Relaxed structures from a DFT study of interstitial H near the interface of amorphous SiO2 on amorphous InGaZnO4

They can include metastable forms and reference structures, such as a clean host or a free molecule. Learned potentials proposed many of the starting structures, and made any amorphous part.

A periodic cell (Ga40HIn40O300Si70Zn40, charge -1), relaxed in HSE06:
491
Lattice="11 11 0 -11 11 0 0 0 26.3236" pbc="T T T"
O -6.233 10.281 0.002
Si -1.699 10.069 0.116
Si 8.758 10.125 0.091
O -4.128 15.515 0.079
O -3.383 9.955 0.181
O 4.515 10.083 0.203
O -4.197 4.335 0.275
O -1.26 11.537 0.448
O 5.61 12.814 0.367
O -4.282 12.859 0.4
O 4.378 15.15 0.352
O 1.452 7.387 0.509
O 1.65 18.452 0.546
O 8.335 11.608 0.63
Zn -2.163 13.145 0.581
O -6.364 14.706 0.557
Zn -1.31 1.942 0.715
O 2.262 2.475 0.73
Zn 0.36 5.728 0.657
Ga -4.74 11.129 0.719
Ga 6.316 11.213 0.66
O 2.175 13.416 0.686
Zn 0.367 16.874 0.668
O -8.834 10.258 0.807
O 1.877 10.322 0.803
In 5.31 5.733 0.906
H 0.026 1.056 1.002
In -5.565 5.863 1.008
O -1.555 17.17 0.998
O -1.524 5.952 1.111
O -4.287 7.475 1.16
O 6.344 7.49 1.157
O -1.015 9.027 1.177
O -1.555 20.218 1.2
In -2.697 18.628 1.814
Ga 0.916 8.752 1.869
Zn 3.006 14.88 1.885
Zn 3.015 3.839 2.035
In -2.331 7.575 1.964
In -9.34 11.919 2.027
Ga 1.305 19.674 1.988
O -1.677 3.153 2.194
O 1.113 4.73 2.249
In 1.893 11.971 2.178
O -1.901 14.23 2.157
O 1.072 15.73 2.172
O 6.104 10.768 2.429
Zn 4.628 9.37 2.479
O -4.944 10.81 2.492
O 4.317 5.405 2.699
O 2.696 8.436 2.789
Zn -6.341 9.475 2.813
O 4.415 16.42 2.762
O -8.072 8.503 2.925
Ga -0.273 14.605 2.865
Ga -0.156 3.607 3.044
O 0.182 18.514 3.026
O -0.052 7.495 3.094
O -10.2 10.213 3.121
O 0.735 10.24 3.174
O 3.516 10.915 3.237
Zn 7.933 13.401 3.212
O 6.098 13.846 3.186
O -4.924 13.861 3.192
O -7.553 11.088 3.288
O 0.483 13.012 3.322
Zn -3.089 13.477 3.443
O 3.176 13.537 3.36
O 0.726 2.079 3.608
O -7.653 13.766 3.601
Zn 3.709 7.024 3.739
O 8.139 8.508 3.687
O -2.794 8.588 3.714
Zn 7.459 10.307 3.794
Ga -5.463 15.499 3.817
Ga 5.648 15.498 3.845
Zn 0.849 5.974 3.926
Zn -3.591 10.327 3.875
In 5.057 12.185 3.896
O -3.997 16.627 3.947
Zn 0.887 16.897 3.899
Zn 3.814 17.999 3.853
O -3.906 5.633 3.965
In -5.996 12.299 4.033
Ga 2.291 9.815 4.105
O 5.147 8.283 4.204
Ga -8.712 9.999 4.243
O -2.407 11.846 4.25
O 8.613 11.861 4.189
O -5.759 8.266 4.334
O -0.611 15.542 4.479
O -0.563 4.557 4.603
In -0.989 19.138 4.643
In -0.348 0.631 4.729
In -0.323 11.618 4.667
In -0.997 8.211 4.813
Zn -4.091 7.414 4.927
Zn 6.834 7.407 4.877
O 2.486 17.157 4.95
O 2.467 6.164 4.956
Ga -8.508 13.221 5.12
Ga 2.585 13.223 5.095
O 6.224 10.949 5.224
O -4.838 10.958 5.265
In -2.529 4.933 5.4
O 1.78 11.577 5.355
In -2.57 15.945 5.354
O -9.243 11.527 5.473
O -6.189 15.613 5.508
O 4.808 15.595 5.485
O -3.687 14.185 5.636
O -8.302 9.037 5.723
O 2.643 9.024 5.69
O 7.297 14.222 5.681
O -0.47 20.806 5.658
O -0.402 9.867 5.79
O 4.278 12.867 5.807
O -2.32 17.947 5.807
O -2.339 6.959 5.874
Zn 5.094 9.358 5.898
Zn -5.897 9.36 6.018
O -6.812 12.854 5.954
O 0.241 18.037 6.049
O 0.232 7.043 6.126
O 1.889 14.573 6.184
O -0.916 1.88 6.335
O 1.89 3.551 6.331
Ga 3.175 4.972 6.292
In 7.884 12.266 6.304
O -0.871 12.875 6.307
Zn -0.099 14.666 6.315
Ga 3.178 15.971 6.3
In -3.063 12.272 6.36
Zn -0.104 3.662 6.456
Ga 1.944 7.535 6.524
Ga 1.939 18.537 6.492
Ga -5.324 14.552 6.784
Ga 5.694 14.568 6.776
O 6.263 7.962 6.909
O -4.734 7.967 6.995
In 1.976 10.5 7.202
O -1.549 4.807 7.343
In -8.947 10.483 7.321
O -1.527 15.787 7.274
O 8.197 10.541 7.413
Ga -0.98 17.652 7.424
O 3.01 6.365 7.47
Ga -0.975 6.658 7.51
O 4.288 10.168 7.506
O -2.824 10.533 7.463
Ga 4.492 11.99 7.521
O 3.022 17.387 7.454
Zn -0.94 20.817 7.536
Zn -0.958 9.863 7.649
O -6.717 10.171 7.609
O -4.863 12.853 7.626
O 6.104 12.851 7.615
Ga -6.5 12.005 7.657
O -4.386 15.942 7.714
O -4.425 4.945 7.764
Ga 7.552 8.875 7.844
Ga -3.45 8.869 7.926
O -6.974 14.886 7.928
O 3.985 14.884 7.894
O 2.759 12.262 8.116
O 1.642 8.647 8.186
O -1.768 19.139 8.229
O 1.602 19.621 8.176
O -1.759 8.154 8.3
O -8.248 12.25 8.293
Zn -0.622 12.681 8.332
Zn -0.685 1.631 8.363
Ga 2.392 3.032 8.437
Zn -5.291 6.658 8.429
Zn 5.72 6.653 8.383
O -10.695 10.973 8.434
O 0.341 11.011 8.465
O -2.501 13.233 8.454
O 8.459 13.236 8.476
Ga 2.408 14.002 8.47
Ga -3.031 4.04 8.633
Ga -3.007 15.037 8.596
O 0.542 3.261 8.732
O 0.583 14.278 8.72
O 0.367 17.19 8.743
O 0.368 6.182 8.8
In 2.302 6.98 9.407
Ga -4.182 12.49 9.415
Ga 6.772 12.492 9.407
In 2.297 17.971 9.39
O -6.646 7.655 9.524
O 4.375 7.655 9.489
O 6.847 9.134 9.544
O -4.141 9.129 9.626
In 4.739 9.642 9.639
Ga -0.203 15.714 9.623
Ga -0.221 4.693 9.66
In -6.233 9.636 9.748
O -5.954 11.726 9.714
O 5.012 11.713 9.704
Zn -6.164 15.092 9.832
Zn 4.821 15.098 9.819
O -4.36 14.312 9.94
O -2.033 15.881 9.932
O -2.051 4.886 9.971
Zn 0.957 9.662 9.984
O 6.604 14.309 9.953
Zn 0.896 20.63 9.979
O 3.121 14.004 10.257
O -7.894 14.052 10.254
O -4.695 17.143 10.445
O -4.695 6.162 10.469
O 3.498 5.587 10.58
O 3.502 16.556 10.568
O -8.152 10.123 10.747
O 2.864 10.123 10.75
O 10.285 10.348 10.836
O -3.313 11.721 10.848
O 7.647 11.728 10.84
In -2.63 9.679 10.913
In 8.324 9.702 10.861
O -0.675 10.336 10.856
In -7.864 12.133 10.953
In 3.202 12.113 11.029
O 1.392 7.996 11.105
O 1.383 18.992 11.082
Ga -3.063 5.845 11.246
Ga -3.057 16.825 11.213
O 0.531 4.972 11.33
Ga -6.223 6.737 11.331
Ga 4.791 6.746 11.319
O 0.543 15.969 11.302
O -1.236 2.5 11.444
O -1.206 13.493 11.448
Zn 2.373 4.306 11.527
Zn 2.373 15.276 11.522
O -2.013 7.28 11.691
O -2.002 18.247 11.671
Ga -0.419 0.889 11.839
In -3.235 13.666 11.804
In 7.735 13.665 11.806
Ga -0.391 11.882 11.852
O 1.278 1.571 11.978
O 1.308 12.57 12.004
O -6.253 8.489 12.075
O 4.737 8.471 12.083
In 0.132 17.893 12.334
In 0.134 6.902 12.356
O -5.248 13.502 12.363
O 5.723 13.495 12.372
Zn -0.429 3.829 12.617
O -3.403 4.632 12.595
Zn -0.402 14.823 12.614
O -3.381 15.631 12.581
In -8.311 8.921 12.713
In 2.692 8.907 12.73
O -3.435 9.478 12.813
O 7.558 9.462 12.772
O -7.384 12.142 13.032
O 4.569 5.698 13.082
O 3.624 12.128 13.105
O 4.567 16.707 13.086
O 2.191 6.85 13.399
O -1.065 11.028 13.413
O 9.933 11.027 13.401
O 2.193 17.857 13.369
O 2.455 4.167 13.46
Ga -5.249 9.196 13.541
Ga 5.747 9.191 13.527
Si -5.881 12.54 13.532
O 2.459 15.166 13.46
Zn -2.493 18.895 13.509
Zn -2.489 7.904 13.55
Si 5.139 12.533 13.566
O -0.776 5.489 13.651
O -0.597 8.37 13.718
O -5.076 11.13 13.672
O 5.944 11.121 13.667
Zn -3.093 11.21 13.694
Zn 7.919 11.185 13.687
O -0.716 16.474 13.66
O -0.597 19.369 13.681
O -9.633 10.116 13.766
O 1.368 10.113 13.778
Si 3.122 5.614 13.901
In -5.034 15.216 13.88
In 5.964 15.226 13.904
Si 3.113 16.623 13.894
In 1.921 2.051 13.977
In 1.916 13.045 14.012
O -2.765 13.088 14.002
O 8.237 13.072 13.993
O -0.132 2.674 14.148
Si -0.169 20.856 14.137
Si -0.168 9.864 14.16
O -0.132 13.665 14.158
O -4.32 7.786 14.438
O 6.671 7.788 14.421
O -6.92 9.207 14.521
O 4.077 9.228 14.521
O -5.901 13.543 14.77
O 5.152 13.536 14.802
Si -1.528 2.519 14.965
Si -1.529 13.528 14.976
Si -1.252 5.421 15.191
Si -1.232 16.435 15.188
O -2.343 6.616 15.447
O -2.337 17.626 15.385
O -1.925 3.994 15.523
O -4.664 5.324 15.531
O 3.418 5.631 15.491
O -1.9 15.009 15.533
O -4.642 16.311 15.504
O 3.389 16.659 15.487
Si -3.988 6.736 15.647
Si -3.979 17.728 15.613
O -0.664 10.012 15.713
O -0.678 20.991 15.686
O -8.887 12.987 15.951
O 2.077 12.969 15.989
O 0.037 5.622 16.126
Si -6.948 9.674 16.084
Si 4.057 9.7 16.083
O -1.275 1.516 16.203
O -1.307 12.524 16.219
O 0.015 16.685 16.166
O -5.625 10.572 16.294
O 5.352 10.645 16.267
O -8.258 10.498 16.511
O 7.872 10.781 16.493
O 2.737 10.49 16.551
O -3.121 10.736 16.556
Si 9.484 10.981 16.643
Si -1.516 10.989 16.673
Si 3.596 5.117 17.018
O 4.339 14.74 17.041
Si 3.566 16.134 17.012
O -4.348 7.399 17.074
O 6.687 7.373 17.052
O -6.793 8.438 17.098
O 4.271 8.463 17.083
Si -8.534 11.985 17.127
O -6.602 14.741 17.086
Si 6.483 11.219 17.24
Si 2.456 11.979 17.169
Si -4.519 11.168 17.283
O -4.702 12.77 17.401
O 6.292 12.816 17.407
O 2.099 4.953 17.638
Si 0.562 5.447 17.626
O 2.078 15.997 17.65
Si 0.548 16.508 17.664
Si -5.75 7.492 17.883
Si 5.291 7.493 17.863
Si -6.047 13.513 17.944
Si 4.93 13.549 17.928
O 4.463 6.118 17.956
O -7.228 12.412 18.003
O 3.774 12.425 18.017
O 4.453 17.101 17.966
O -1.064 10.739 18.192
O 9.936 10.697 18.157
O -9.74 11.909 18.199
O 0.471 6.918 18.298
O 1.271 11.912 18.269
O 0.472 17.981 18.34
O -0.399 4.443 18.461
O -0.398 15.491 18.5
O 6.407 10.556 18.71
O -4.644 10.548 18.775
Si -0.077 0.645 19.026
Si -0.086 11.676 19.08
O -0.945 1.985 19.271
O -5.316 8.078 19.337
O 5.751 8.084 19.308
O -0.933 13.032 19.331
O -5.644 14.05 19.425
O 5.307 14.15 19.388
O 2.52 8.025 19.569
Si -0.657 3.489 19.736
Si 1.082 7.301 19.724
O 2.493 19.069 19.684
Si -0.651 14.545 19.784
Si 1.042 18.356 19.789
Si -5.228 9.594 19.933
Si 5.786 9.623 19.859
O 4.23 9.919 20.212
O 3.133 3.981 20.421
O -6.757 9.914 20.389
O -10.705 10.974 20.435
O 0.106 8.324 20.502
O 0.235 10.965 20.486
O 3.109 15.1 20.477
O 0.666 3.418 20.65
O 1.293 5.95 20.577
O 1.21 16.996 20.625
O 0.053 19.361 20.58
O -1.873 4.019 20.676
O 0.668 14.462 20.705
Si -6.289 14.811 20.673
Si 4.691 14.894 20.661
O -1.866 15.128 20.706
Si 3.273 8.765 20.799
O 5.283 5.316 20.868
Si -7.76 8.778 20.94
O 5.292 16.386 20.881
Si 1.763 4.495 21.067
Si 1.731 15.57 21.138
O 6.571 9.872 21.232
Si 0.568 9.644 21.333
O -4.356 9.758 21.271
Si 0.517 20.699 21.381
O 4.035 7.619 21.662
O 2.142 9.502 21.682
O -7.001 7.621 21.798
O -8.924 9.505 21.805
Si 5.003 6.389 22.042
O -6.032 13.973 22.031
O 4.958 14.015 21.982
Si -6.015 6.378 22.12
Si -2.206 3.873 22.251
Si -2.18 15.022 22.289
O 6.459 6.962 22.409
O 7.54 13.894 22.476
O -3.461 14.082 22.529
O -4.586 6.944 22.569
O 1.906 4.584 22.663
O -0.184 9.689 22.736
O 1.853 15.721 22.731
O -0.336 20.902 22.718
Si -4.238 10.343 22.79
Si 6.527 10.376 22.787
O -2.541 5.314 22.921
O -4.862 11.834 22.9
O -0.89 3.364 23.043
O -2.145 7.933 22.961
O -2.642 10.529 23.037
O 5.897 11.859 23.002
Si -4.865 13.433 23.006
Si 6.069 13.456 23.005
O -0.853 14.485 23.033
O -2.462 16.472 23.013
O 8.107 10.613 23.101
O -2.171 19.1 23.119
O 4.318 5.572 23.296
Si -3.176 6.747 23.301
O 4.325 16.476 23.316
Si -3.22 17.894 23.302
Si -1.584 9.386 23.431
Si 9.295 9.62 23.492
O 5.784 9.316 23.714
Si 2.891 4.998 23.853
O -4.876 9.373 23.885
Si 2.909 15.941 23.918
O -5.193 13.898 24.524
O 5.831 14.129 24.461
Si -0.451 3.411 24.601
O 2.207 6.247 24.638
Si -0.484 14.465 24.613
O 2.936 14.482 24.652
O 0.77 2.372 24.841
O 3.01 3.647 24.76
O 2.415 17.201 24.828
O -3.437 6.697 24.911
O 0.634 13.333 24.867
O -3.62 17.833 24.875
O -8.144 9.002 25.021
O -1.326 9.411 25.011
O 2.667 8.962 25.055
O 9.609 9.905 25.054
O 2.812 11.744 25.112
O -8.063 11.845 25.134
O -0.221 4.904 25.219
O -1.936 14.189 25.317
O -0.165 15.937 25.255
Si 2.286 2.338 25.433
Si 2.169 13.236 25.396
O -1.779 2.984 25.458
In 5.769 8.382 25.526
In -4.746 8.399 25.637
Si 2.583 7.446 25.654
In -2.35 16.276 25.686
Si 2.823 18.506 25.701
In -2.399 5.021 25.869
Si 2.985 10.324 25.927
Si -7.823 10.384 25.861
O 4.134 7.092 26.084
O 7.175 9.753 26.138
Si -5.042 14.185 26.109
Si 5.637 14.275 26.072
O -6.619 7.303 26.174
